Relaxed structures from a DFT study of these cases:
- an O vacancy near the interface of amorphous HfO2 on amorphous InGaZnO4
- an O vacancy with added F near the interface of amorphous HfO2 on amorphous InGaZnO4

They can include metastable forms and reference structures, such as a clean host or a free molecule. Learned potentials proposed many of the starting structures, and made any amorphous part.

A periodic cell (FGa20Hf40In20O160Zn20, charge +1), relaxed in r2SCAN:
261
Lattice="11 0 0 0 11 0 0 0 26.3517" pbc="T T T"
O 7.873 1.039 0.098
O 6.056 8.436 0.129
In 1.723 9.337 0.24
O 5.18 0.134 0.503
O 4.363 5.76 0.485
Ga 0.872 4.38 0.716
O 3.428 8.296 0.735
In 9.531 2.224 0.877
O 10.388 5.646 0.938
Zn 5.23 2.085 0.997
O 0.189 8.008 1.122
Zn 6.965 7.499 1.595
O 7.61 9.815 1.583
O 7.176 5.427 1.685
In 4.837 9.595 1.843
In 1.88 1.078 1.92
In 9.706 9.608 1.855
O 0.752 10.328 1.862
Zn 7.258 0.642 2.043
O 0.742 2.876 1.984
O 1.844 5.396 1.998
O 3.663 2.183 2.205
O 6.651 2.451 2.343
Ga 8.983 5.539 2.262
In 3.622 6.641 2.291
O 8.764 7.486 2.297
Ga 0.624 6.792 2.459
O 9.244 0.884 2.64
O 9.22 3.691 2.65
O 5.371 7.779 2.807
Zn 2.938 3.804 2.891
Zn 6.202 4.231 2.928
O 3.21 10.473 2.867
O 1.946 7.849 3.151
O 5.869 10.927 3.381
O 4.509 4.879 3.474
Ga 1.608 9.645 3.583
Zn 4.226 0.975 3.722
O 10.439 5.967 3.656
In 0.098 3.878 3.796
Zn 8.176 2.474 3.878
O 10.312 9.323 3.922
O 1.217 0.652 4.103
O 7.656 6.013 4.525
In 9.119 7.636 4.526
In 10.187 0.399 4.598
O 1.986 4.022 4.585
In 5.791 7.223 4.784
Ga 6.84 10.413 4.834
O 3.667 6.829 4.916
O 6.758 3.296 5.014
O 7.294 8.688 4.99
O 8.163 0.709 5.23
O 10.166 2.665 5.187
O 3.729 1.766 5.398
O 2.056 9.455 5.439
In 3.646 4.811 5.557
Ga 7.257 4.833 5.886
In 2.016 0.642 6.096
Zn 5.422 2.179 6.066
Ga 2.981 8.013 6.101
O 5.957 0.098 6.318
O 5.629 5.62 6.317
O 9.901 7.54 6.482
O 10.951 10.757 6.494
O 4.748 8.463 6.696
Zn 0.382 8.812 6.775
Ga 10.609 3.073 6.939
Ga 7.726 0.981 7.089
O 0.061 4.783 7.418
O 8.331 4.891 7.382
O 1.817 7.434 7.383
Ga 4.867 10.137 7.459
O 0.982 1.944 7.593
O 3.276 4.504 7.579
Ga 9.746 6.111 7.583
O 6.444 2.247 7.705
Zn 5.531 6.962 7.74
O 3.136 10.728 7.704
O 9.174 2.173 7.76
Zn 1.731 5.616 8.088
O 8.445 10.594 8.062
In 10.388 0.399 8.437
O 7.191 7.25 8.671
O 0.579 9.535 8.824
In 7.782 3.468 8.921
O 5.737 10.397 9.039
Zn 1.997 2.284 9.156
In 7.562 9.169 9.242
Ga 2.361 9.992 9.245
Ga 4.182 4.524 9.269
O 4.503 6.435 9.274
O 10.239 6.677 9.324
Zn 5.489 1.39 9.426
O 3.919 2.659 9.536
O 6.081 4.459 10.009
O 3.622 8.896 9.995
O 2.39 5.386 10.102
Ga 10.881 8.335 10.064
O 2.123 0.465 10.268
O 7.158 1.941 10.268
O 10.082 0.935 10.401
Ga 3.138 7.129 10.541
O 8.998 3.96 10.578
In 6.325 6.572 10.552
O 9.258 9.04 10.594
Ga 9.613 5.684 10.77
O 1.328 2.76 10.935
O 1.38 7.887 11.051
O 6.477 8.741 11.07
Ga 4.928 9.823 11.052
In 8.304 0.624 11.349
O 5.032 0.654 11.273
Zn 0.631 0.567 11.55
In 3.361 1.832 11.554
Ga 1.692 4.412 11.638
O 8.171 6.429 11.613
Zn 6.765 3.325 11.706
O 10.98 5.204 11.89
O 4.537 6.752 11.896
O 3.487 3.908 12.124
In 9.868 3.193 12.417
In 8.565 8.426 12.545
O 0.261 9.901 12.536
O 4.288 9.448 12.776
O 7.922 2.136 12.869
Ga 4.453 5.213 12.882
Ga 1.041 8.278 12.943
O 8.002 10.464 12.994
O 6.186 4.524 13.14
O 10.757 1.502 13.169
O 2.622 0.969 13.287
O 1.994 6.649 13.4
O 10.364 7.462 13.359
Zn 5.505 8.212 13.459
O 1.135 3.871 13.561
Zn 7.761 5.763 13.742
O 7.203 7.591 13.846
O 9.352 4.545 13.963
Zn 10.306 10.657 13.964
Hf 0.18 5.689 14.103
Zn 3.248 10.286 14.126
Hf 1.407 2.073 14.43
Hf 7.409 0.908 14.589
O 4.226 5.464 14.71
O 1.863 8.82 14.699
O 5.636 2.212 15.009
Hf 2.964 7.091 15.252
O 4.732 8.138 15.3
Hf 5.652 4.191 15.373
O 8.964 10.818 15.352
O 0.676 0.261 15.485
O 8.399 2.285 15.713
O 7.32 5.172 15.734
O 1.573 5.649 15.745
O 6.077 10.778 15.686
O 2.856 2.562 15.807
O 0.066 2.732 15.895
O 10.12 5.948 15.884
O 3.346 10.689 16.028
Hf 9.178 4.167 16.192
Hf 4.501 1.232 16.46
Hf 9.995 1.084 16.555
Hf 5.876 8.989 16.743
Hf 1.345 9.683 16.713
O 7.564 8.024 16.89
O 2.439 7.822 17.115
O 10.826 8.213 17.099
O 5.317 4.193 17.286
Hf 1.718 3.283 17.436
Hf 0.51 6.306 17.399
O 10.794 4.245 17.631
O 10.546 10.554 17.786
O 5.145 7.344 17.916
O 5.834 1.402 17.969
O 8.334 4.529 17.982
Hf 6.866 6.031 18.069
Hf 9.084 8.726 18.117
O 9.372 1.913 18.29
O 3.47 2.272 18.251
O 2.32 10.214 18.342
O 1.944 5.09 18.353
O 5.163 9.851 18.505
O 7.999 10.375 18.502
O 1.042 1.898 18.635
Hf 3.611 8.455 19.03
Hf 5.282 3.124 19.085
O 8.188 7.142 19.17
O 10.619 6.102 19.336
Hf 9.82 3.712 19.359
Hf 9.772 0.353 19.633
O 6.209 5.039 19.611
Hf 6.388 0.214 19.723
Hf 2.607 0.8 19.66
O 1.753 7.748 19.718
O 10.051 9.01 19.941
O 6.964 2.339 20.011
F 3.55 5.374 19.97
O 4.594 1.206 20.327
Hf 1.481 5.749 20.333
O 0.638 0.163 20.639
O 3.033 9.911 20.621
O 9.831 2.102 20.738
O 0.487 4.013 20.691
O 8.695 4.705 20.691
O 4.364 7.689 20.752
O 8.184 0.111 20.87
Hf 9.282 6.663 20.942
Hf 0.867 9.1 21.03
O 4.93 3.664 21.071
O 2.385 2.118 21.299
O 6.014 9.978 21.471
Hf 7.139 3.632 21.575
Hf 4.555 5.759 21.735
O 0.183 7.061 21.731
Hf 0.476 2.212 21.827
O 7.918 7.873 21.836
O 2.472 5.934 22.116
O 6.482 5.4 22.312
Hf 4.201 9.235 22.268
Hf 4.15 2.256 22.377
Hf 7.931 9.807 22.377
O 2.1 8.709 22.634
O 10.08 9.587 22.586
O 4.035 0.222 22.877
O 6.146 2.324 22.916
O 9 5.844 22.939
O 8.51 3.122 23.126
O 5.028 7.436 23.189
O 4.07 4.296 23.251
O 0.683 0.811 23.462
O 0.339 3.362 23.494
Hf 1.477 7.004 23.498
Hf 7.252 6.809 23.591
O 8.541 0.223 23.996
O 7.277 8.826 24.121
O 3.27 2.119 24.343
Hf 9.672 4.396 24.26
Hf 10.419 10.45 24.365
Hf 7.352 1.995 24.517
O 6.118 0.314 24.608
O 0.05 6.036 24.632
O 3.908 9.297 24.601
O 2.904 6.375 24.772
Hf 4.115 0.253 24.926
O 5.851 5.857 24.918
O 0.584 8.661 24.905
Hf 1.196 2.093 25.015
Hf 4.002 4.372 25.217
O 8.406 6.376 25.353
Hf 4.53 7.444 25.368
O 8.29 3.552 25.616
O 5.585 3.121 25.748
Hf 7.264 10.045 25.803
O 10.774 0.866 25.916
O 10.757 3.413 25.907
Hf 10.111 7.282 25.891
O 9.286 9.3 25.928
O 2.273 3.7 26.042
O 2.362 0.413 26.151
Zn 6.917 4.84 26.208

A periodic cell (FGa20Hf40In20O160Zn20, net moment 1 μB), relaxed in r2SCAN:
261
Lattice="11 0 0 0 11 0 0 0 26.3517" pbc="T T T"
O 7.998 1.067 0.068
O 6.106 8.454 0.134
In 1.75 9.326 0.287
O 4.404 5.808 0.493
O 5.206 0.166 0.568
Ga 0.858 4.349 0.726
O 3.479 8.309 0.74
In 9.64 2.139 0.946
O 10.401 5.615 0.926
Zn 5.251 2.101 1.078
O 0.213 7.984 1.143
O 7.207 5.428 1.648
Zn 6.989 7.481 1.597
O 7.676 9.813 1.55
In 4.879 9.606 1.883
In 9.724 9.568 1.888
O 0.76 10.314 1.883
In 1.907 1.058 1.962
O 0.719 2.837 1.984
O 1.855 5.374 1.997
Zn 7.303 0.64 2.063
O 3.659 2.183 2.26
Ga 9 5.522 2.253
In 3.638 6.648 2.292
O 8.788 7.468 2.332
O 6.649 2.444 2.428
Ga 0.647 6.769 2.483
O 9.29 0.852 2.67
O 9.227 3.676 2.664
O 5.397 7.773 2.809
Zn 2.958 3.815 2.918
Zn 6.207 4.259 2.886
O 3.213 10.456 2.892
O 1.967 7.84 3.152
O 5.867 10.891 3.416
O 4.523 4.911 3.478
Ga 1.599 9.633 3.606
O 10.46 5.944 3.666
Zn 4.245 0.954 3.761
In 0.099 3.86 3.81
Zn 8.137 2.493 3.904
O 10.352 9.307 3.951
O 1.213 0.668 4.114
O 7.651 6.008 4.541
In 9.123 7.622 4.53
In 10.177 0.404 4.609
O 1.988 4.041 4.594
In 5.8 7.233 4.788
O 3.675 6.861 4.935
Ga 6.838 10.415 4.873
O 7.304 8.69 5.016
O 6.751 3.3 5.079
O 8.151 0.725 5.246
O 10.157 2.673 5.207
O 3.714 1.774 5.413
O 2.043 9.469 5.455
In 3.645 4.845 5.564
Ga 7.24 4.846 5.914
In 1.994 0.675 6.107
Zn 5.392 2.214 6.095
Ga 2.981 8.041 6.121
O 5.94 0.127 6.338
O 5.616 5.648 6.333
O 9.896 7.55 6.482
O 10.938 10.773 6.494
O 4.731 8.52 6.712
Zn 0.371 8.827 6.773
Ga 10.576 3.097 6.958
Ga 7.681 1.023 7.103
O 0.032 4.809 7.428
O 8.297 4.93 7.421
O 1.8 7.455 7.384
Ga 4.833 10.19 7.487
O 0.95 1.97 7.601
O 3.247 4.525 7.573
Ga 9.718 6.137 7.596
O 6.404 2.285 7.737
Zn 5.509 7.012 7.734
O 3.097 10.772 7.719
O 9.133 2.208 7.77
O 8.4 10.616 8.05
Zn 1.702 5.641 8.084
In 10.344 0.416 8.415
O 7.15 7.316 8.679
O 0.54 9.565 8.816
In 7.738 3.497 8.951
O 5.688 10.467 9.068
Zn 1.942 2.333 9.176
O 4.446 6.481 9.245
Ga 4.143 4.571 9.265
O 10.188 6.721 9.327
In 7.495 9.238 9.273
Ga 2.311 10.045 9.261
Zn 5.42 1.448 9.479
O 3.852 2.728 9.58
O 6.026 4.508 10.031
O 3.578 8.948 9.99
O 2.339 5.441 10.093
Ga 10.821 8.384 10.061
O 2.067 0.52 10.28
O 7.113 1.986 10.302
O 10.05 0.948 10.364
In 6.251 6.635 10.534
Ga 3.084 7.185 10.529
O 8.973 4.001 10.588
O 9.197 9.069 10.601
Ga 9.547 5.735 10.765
O 1.24 2.839 10.93
O 1.325 7.945 11.033
O 6.388 8.782 11.078
Ga 4.853 9.896 11.091
O 4.936 0.728 11.322
In 8.312 0.699 11.371
Zn 0.579 0.613 11.558
In 3.266 1.899 11.608
Ga 1.607 4.492 11.62
O 8.096 6.48 11.599
Zn 6.682 3.331 11.735
O 10.918 5.304 11.896
O 4.474 6.779 11.868
O 3.352 3.966 12.199
In 9.841 3.268 12.45
O 0.163 9.923 12.508
In 8.51 8.481 12.561
O 4.158 9.462 12.771
O 7.877 2.193 12.898
Ga 4.369 5.271 12.877
Ga 0.973 8.32 12.924
O 7.825 10.491 12.931
O 10.645 1.501 13.099
O 6.082 4.533 13.169
O 2.442 1.075 13.322
O 1.939 6.694 13.345
O 10.293 7.52 13.397
Zn 5.47 8.317 13.457
O 0.932 3.903 13.585
Zn 7.618 5.801 13.596
O 9.169 4.658 13.93
O 7.146 7.619 13.857
Zn 10.259 10.692 13.962
Hf 0.13 5.756 14.12
Zn 3.136 10.386 14.074
Hf 7.26 0.909 14.532
Hf 1.219 2.131 14.545
O 4.158 5.516 14.706
O 1.785 8.89 14.663
O 5.465 2.186 14.838
Hf 2.948 7.217 15.176
O 4.722 8.205 15.299
O 8.831 10.795 15.272
Hf 5.438 4.126 15.386
O 0.529 0.328 15.506
O 10.543 2.723 15.647
O 1.578 5.806 15.687
O 5.974 10.782 15.684
O 8.062 2.217 15.842
O 2.605 2.612 15.898
O 10.132 5.823 15.927
Hf 9.039 4.103 16.041
O 7.071 5.078 15.962
O 3.196 10.768 15.991
Hf 4.495 1.205 16.427
Hf 9.792 1.056 16.527
Hf 5.927 8.945 16.736
Hf 1.366 9.773 16.737
O 7.68 8.055 16.864
O 4.624 3.639 17.105
O 2.524 7.935 17.065
O 10.87 8.202 17.088
Hf 0.571 6.291 17.392
O 0.333 4.107 17.639
Hf 2.284 3.493 17.724
O 5.29 7.267 17.825
O 10.577 10.576 17.779
O 8.692 4.631 17.913
O 5.862 1.339 17.971
Hf 7.074 6.097 17.951
Hf 9.175 8.765 18.103
O 3.485 1.675 18.209
O 9.549 1.952 18.306
O 2.242 5.536 18.344
O 2.328 10.115 18.415
O 5.197 9.74 18.499
O 8.079 10.45 18.456
O 1.41 1.917 18.7
Hf 3.61 8.273 18.907
Hf 5.283 3.011 19.115
O 6.205 4.789 19.057
O 8.317 7.154 19.167
Hf 10.094 3.754 19.267
O 10.73 6.007 19.331
F 3.333 3.784 19.534
Hf 6.456 0.158 19.71
Hf 9.85 0.362 19.654
O 1.65 7.855 19.675
Hf 2.763 0.582 19.802
O 10.065 9.072 19.946
O 7.023 2.248 20.049
Hf 1.685 5.881 20.309
O 3.925 6.747 20.29
O 4.708 1.179 20.415
O 0.756 0.105 20.64
O 0.722 4.035 20.644
O 8.795 4.624 20.596
O 3.339 9.688 20.608
O 10.024 2.12 20.69
O 8.257 0.087 20.885
Hf 9.369 6.545 20.92
O 5.135 3.707 21.125
Hf 0.815 9.069 21.08
O 2.517 1.978 21.423
O 6.094 9.858 21.447
Hf 7.313 3.541 21.573
O 0.254 7.019 21.72
Hf 0.623 2.295 21.832
O 8.061 7.819 21.826
Hf 4.614 5.669 21.883
O 6.63 5.397 22.192
O 2.494 5.745 22.17
Hf 4.284 2.271 22.43
Hf 4.28 9.319 22.383
Hf 8.022 9.736 22.357
O 2.188 8.661 22.619
O 10.192 9.519 22.584
O 4.173 0.231 22.942
O 9.089 5.757 22.909
O 6.281 2.328 22.974
O 5.052 7.431 22.966
O 8.736 2.981 23.056
O 4.156 4.222 23.328
O 0.739 0.81 23.462
O 0.492 3.386 23.521
Hf 1.558 6.949 23.487
Hf 7.359 6.767 23.556
O 8.639 0.14 23.965
O 7.287 8.794 24.086
Hf 9.755 4.365 24.234
O 3.344 2.075 24.399
Hf 10.521 10.413 24.368
Hf 7.554 1.914 24.484
O 0.141 6.003 24.641
O 4.022 9.3 24.604
O 6.215 0.321 24.668
O 3.002 6.383 24.746
O 5.913 5.927 24.858
O 0.676 8.633 24.914
Hf 4.213 0.267 25.022
Hf 1.266 2.049 25.025
Hf 4.003 4.399 25.308
O 8.488 6.407 25.308
Hf 4.612 7.455 25.408
O 8.269 3.61 25.463
Hf 7.364 10.02 25.813
O 10.871 0.792 25.921
O 5.544 3.221 25.904
O 10.758 3.34 25.91
Hf 10.184 7.26 25.877
O 9.358 9.265 25.887
O 2.278 3.693 26.068
O 2.43 0.38 26.193
Zn 6.909 4.817 26.176

A periodic cell (FGa20Hf40In20O160Zn20, charge +1), relaxed in r2SCAN:
261
Lattice="11 0 0 0 11 0 0 0 26.3517" pbc="T T T"
O 7.977 1.084 0.059
O 6.101 8.46 0.138
In 1.739 9.338 0.298
O 4.39 5.812 0.504
O 5.204 0.157 0.553
Ga 0.843 4.361 0.732
O 3.468 8.319 0.749
O 10.385 5.63 0.929
In 9.615 2.158 0.954
Zn 5.253 2.099 1.074
O 0.201 7.999 1.143
Zn 6.982 7.493 1.609
O 7.667 9.83 1.552
O 7.197 5.438 1.657
In 4.868 9.616 1.893
In 9.713 9.582 1.902
O 0.748 10.328 1.886
In 1.896 1.069 1.974
O 0.709 2.846 1.985
O 1.844 5.385 1.997
Zn 7.3 0.647 2.085
O 3.658 2.187 2.252
Ga 8.989 5.533 2.266
In 3.628 6.654 2.317
O 8.783 7.482 2.334
O 6.651 2.451 2.417
Ga 0.636 6.779 2.483
O 9.285 0.861 2.677
O 9.22 3.685 2.669
O 5.39 7.782 2.814
Zn 2.951 3.819 2.911
Zn 6.208 4.258 2.898
O 3.203 10.467 2.893
O 1.956 7.85 3.154
O 5.86 10.898 3.424
O 4.519 4.906 3.476
Ga 1.59 9.641 3.614
O 10.453 5.953 3.668
Zn 4.239 0.966 3.763
In 0.095 3.868 3.817
Zn 8.143 2.496 3.914
O 10.352 9.313 3.959
O 1.209 0.669 4.124
O 7.657 6.008 4.539
In 9.126 7.626 4.541
In 10.176 0.406 4.626
O 1.987 4.042 4.59
In 5.803 7.233 4.791
O 3.675 6.854 4.925
Ga 6.835 10.414 4.877
O 7.306 8.691 5.016
O 6.751 3.3 5.077
O 10.154 2.674 5.21
O 8.152 0.721 5.255
O 3.717 1.78 5.419
O 2.048 9.469 5.459
In 3.651 4.834 5.558
Ga 7.247 4.845 5.913
In 2.002 0.67 6.112
Zn 5.398 2.208 6.101
Ga 2.982 8.033 6.114
O 5.945 0.119 6.35
O 5.62 5.645 6.329
O 9.898 7.546 6.494
O 10.943 10.762 6.509
O 4.735 8.507 6.709
Zn 0.376 8.818 6.785
Ga 10.581 3.089 6.962
Ga 7.689 1.011 7.112
O 0.038 4.8 7.433
O 8.305 4.92 7.422
O 1.81 7.447 7.385
Ga 4.84 10.174 7.49
O 0.956 1.961 7.603
O 3.26 4.511 7.569
Ga 9.725 6.129 7.604
O 6.411 2.274 7.742
Zn 5.513 7.002 7.734
O 3.109 10.768 7.723
O 9.144 2.195 7.779
Zn 1.714 5.628 8.067
O 8.408 10.612 8.072
In 10.356 0.407 8.431
O 7.161 7.295 8.678
O 0.551 9.544 8.839
In 7.75 3.485 8.948
O 5.694 10.439 9.077
Zn 1.955 2.308 9.175
O 4.462 6.46 9.249
Ga 4.157 4.549 9.256
O 10.208 6.705 9.34
In 7.512 9.214 9.273
Ga 2.323 10.031 9.254
Zn 5.435 1.429 9.476
O 3.862 2.708 9.581
O 6.039 4.487 10.037
O 3.581 8.924 9.982
O 2.353 5.423 10.088
Ga 10.844 8.364 10.088
O 2.079 0.494 10.291
O 7.133 1.963 10.297
O 10.068 0.928 10.387
In 6.267 6.614 10.53
Ga 3.096 7.167 10.523
O 8.982 3.984 10.593
O 9.21 9.046 10.613
Ga 9.57 5.713 10.772
O 1.241 2.807 10.928
O 1.337 7.902 11.084
O 6.407 8.761 11.086
Ga 4.867 9.875 11.075
O 4.961 0.707 11.325
In 8.313 0.662 11.361
Zn 0.595 0.562 11.577
In 3.284 1.867 11.601
Ga 1.626 4.457 11.59
O 8.112 6.454 11.601
Zn 6.707 3.304 11.725
O 10.941 5.265 11.904
O 4.479 6.758 11.871
O 3.362 3.937 12.198
In 9.866 3.228 12.425
O 0.15 9.882 12.535
In 8.524 8.449 12.566
O 4.165 9.428 12.749
O 7.897 2.166 12.898
Ga 4.392 5.238 12.858
Ga 0.962 8.282 12.965
O 7.89 10.473 12.96
O 10.658 1.476 13.122
O 6.111 4.51 13.161
O 2.442 1.018 13.299
O 1.93 6.641 13.441
O 10.3 7.449 13.409
Zn 5.462 8.267 13.435
O 0.958 3.855 13.58
Zn 7.658 5.785 13.573
O 9.2 4.629 13.936
O 7.145 7.592 13.857
Zn 10.217 10.673 13.958
Hf 0.174 5.683 14.124
Zn 3.129 10.321 14.05
Hf 7.291 0.9 14.535
Hf 1.247 2.088 14.53
O 4.213 5.511 14.69
O 1.783 8.84 14.687
O 5.518 2.183 14.816
Hf 2.961 7.152 15.222
Hf 5.503 4.128 15.343
O 4.688 8.199 15.288
O 8.838 10.789 15.319
O 0.533 0.316 15.506
O 10.611 2.745 15.692
O 5.961 10.783 15.661
O 8.103 2.228 15.847
O 2.728 2.626 15.781
O 1.733 5.591 15.846
O 7.113 5.093 15.95
O 10.236 5.801 15.935
Hf 9.07 4.104 16.032
O 3.187 10.751 15.963
Hf 4.47 1.212 16.341
Hf 9.827 1.069 16.533
Hf 5.892 8.952 16.722
Hf 1.364 9.775 16.734
O 7.653 8.085 16.864
O 4.648 3.7 17.081
O 2.455 7.911 17.069
O 10.833 8.225 17.08
Hf 0.588 6.358 17.437
Hf 2.378 3.786 17.487
O 0.42 4.123 17.732
O 5.26 7.246 17.796
O 10.593 10.596 17.802
O 8.725 4.66 17.899
Hf 7.085 6.119 17.93
O 5.692 1.349 17.962
Hf 9.15 8.808 18.096
O 3.3 1.63 18.153
O 1.831 1.871 18.282
O 9.647 1.983 18.315
O 2.295 5.68 18.404
O 2.364 10.095 18.402
O 8.075 10.518 18.448
O 5.206 9.709 18.512
Hf 3.593 8.236 18.912
Hf 5.287 3.071 19.098
O 6.237 4.814 19.062
O 8.309 7.181 19.152
Hf 10.098 3.797 19.289
O 10.725 6.036 19.334
F 3.298 3.751 19.378
Hf 6.418 0.164 19.707
Hf 9.808 0.384 19.666
O 1.622 7.896 19.706
Hf 2.792 0.496 19.852
O 6.998 2.272 20.01
O 10.02 9.1 19.951
O 3.914 6.767 20.331
O 4.684 1.194 20.392
Hf 1.654 5.92 20.359
O 0.763 0.126 20.576
O 8.78 4.653 20.599
O 3.372 9.68 20.606
O 10.021 2.139 20.707
O 0.723 4.051 20.655
O 8.214 0.119 20.89
Hf 9.335 6.578 20.932
O 5.065 3.737 21.096
Hf 0.752 9.09 21.11
O 2.494 1.988 21.369
O 6.069 9.885 21.447
Hf 7.289 3.56 21.562
O 0.223 7.043 21.733
O 8.024 7.843 21.825
Hf 0.612 2.319 21.855
Hf 4.593 5.683 21.92
O 6.607 5.398 22.2
O 2.467 5.775 22.203
Hf 4.251 2.287 22.426
Hf 4.27 9.318 22.409
Hf 7.987 9.763 22.366
O 2.168 8.69 22.61
O 10.168 9.549 22.577
O 4.136 0.241 22.929
O 6.25 2.337 22.937
O 9.065 5.789 22.91
O 5.055 7.446 22.986
O 8.693 3.02 23.053
O 4.133 4.228 23.337
O 0.717 0.83 23.456
O 0.468 3.411 23.531
Hf 1.539 6.987 23.524
Hf 7.333 6.786 23.567
O 8.616 0.171 23.958
O 7.267 8.816 24.089
Hf 9.727 4.392 24.243
O 3.311 2.082 24.379
Hf 10.489 10.438 24.383
Hf 7.513 1.942 24.485
O 0.115 6.027 24.646
O 4.007 9.31 24.608
O 6.189 0.34 24.651
O 2.985 6.406 24.759
O 5.89 5.929 24.864
O 0.657 8.653 24.915
Hf 4.188 0.281 25.019
Hf 1.246 2.064 25.035
Hf 3.994 4.41 25.323
O 8.465 6.413 25.31
Hf 4.599 7.467 25.436
O 8.248 3.625 25.468
Hf 7.336 10.046 25.823
O 10.85 0.804 25.919
O 5.533 3.209 25.882
O 10.737 3.354 25.915
Hf 10.156 7.279 25.889
O 9.333 9.282 25.88
O 2.263 3.703 26.068
O 2.413 0.398 26.193
Zn 6.897 4.834 26.188
